Relaxed surfaces of Ba3Ir2O9 (R-3m)

Miller indices refer to the conventional cell with roughly a = 5.7 Å, c = 20.2 Å. A slab's termination, or an adsorbate's site, needn't be the most stable one. Unless it was free, the lattice is the bulk crystal's, which may come from another functional.

A (0001) slab with H added as an adsorbate (6 Ba, 1 H, 4 Ir and 18 O atoms, net moment 1 μB), relaxed in r2SCAN with the first 9 atoms held:
29
Lattice="5.7182 0 0 -2.8591 4.9521 0 0 0 27.6616" pbc="T T F"
Ba 0.001 0 6.799
O 2.855 0.093 6.926
O 1.51 2.43 6.925
O 4.206 2.433 6.927
Ir 2.858 1.651 7.905
O 1.413 0.819 9.114
O 4.304 0.817 9.11
Ba -0.002 3.303 9.098
O 2.856 3.32 9.113
Ir -0.002 0.005 10.335
O -0.001 1.58 11.302
O -1.503 4.16 11.31
O 1.497 4.16 11.309
Ba 2.855 1.666 11.608
Ba 0.003 3.348 13.536
O 1.368 0.783 13.847
O 4.355 0.791 13.846
O 2.856 3.417 13.978
Ir -0.001 0.082 14.896
O 0.008 1.9 15.848
Ba 2.861 1.729 15.97
O -1.47 4.344 16.228
O 1.461 4.353 16.219
Ir 0.001 3.279 17.26
O -1.382 2.407 18.164
O 1.385 2.422 18.162
H 2.874 0.659 18.479
Ba 2.861 4.847 18.493
O -0.003 4.678 18.743

A (0001) slab with H added as an adsorbate (6 Ba, 1 H, 4 Ir and 18 O atoms, net moment 1 μB), relaxed in r2SCAN with the first 9 atoms held:
29
Lattice="5.7182 0 0 -2.8591 4.9521 0 0 0 27.6616" pbc="T T F"
Ba 0.001 0 6.799
O 2.855 0.093 6.926
O 1.51 2.43 6.925
O 4.206 2.433 6.927
Ir 2.858 1.651 7.905
O 1.413 0.819 9.114
O 4.304 0.817 9.11
Ba -0.002 3.303 9.098
O 2.856 3.32 9.113
Ir -0.002 0.003 10.335
O -0.002 1.578 11.308
O -1.502 4.163 11.31
O 1.494 4.162 11.305
Ba 2.854 1.658 11.609
Ba -0.007 3.334 13.535
O 4.339 0.764 13.843
O 1.359 0.766 13.86
O 2.849 3.397 13.97
Ir -0.011 0.062 14.894
O -0.041 1.878 15.848
Ba 2.851 1.713 15.973
O -1.502 4.344 16.238
O 1.427 4.299 16.201
Ir -0.002 3.261 17.26
O -1.361 2.427 18.18
O 1.401 2.368 18.166
H 2.747 0.64 18.474
Ba 2.843 4.825 18.495
O 0.079 4.675 18.73

A (0001) slab (6 Ba, 4 Ir and 18 O atoms), relaxed in r2SCAN with the first 9 atoms held:
28
Lattice="5.7182 0 0 -2.8591 4.9521 0 0 0 27.6616" pbc="T T F"
Ba 0.001 0 6.799
O 2.855 0.093 6.926
O 1.51 2.43 6.925
O 4.206 2.433 6.927
Ir 2.858 1.651 7.905
O 1.413 0.819 9.114
O 4.304 0.817 9.11
Ba -0.002 3.303 9.098
O 2.856 3.32 9.113
Ir 5.716 0.002 10.337
O -0.002 1.578 11.307
O -1.498 4.166 11.309
O 1.493 4.164 11.307
Ba 2.855 1.652 11.595
Ba 0 3.301 13.564
O 1.362 0.789 13.853
O 4.352 0.787 13.852
O 2.856 3.375 13.852
Ir 2.856 4.951 14.823
O -0.002 1.63 16.049
O -1.449 4.135 16.05
O 1.441 4.131 16.045
Ba 2.856 1.651 16.062
Ir -0.003 3.302 17.255
O -1.352 2.522 18.233
O 1.345 2.524 18.237
O 0.001 4.861 18.234
Ba 5.713 0.001 18.361
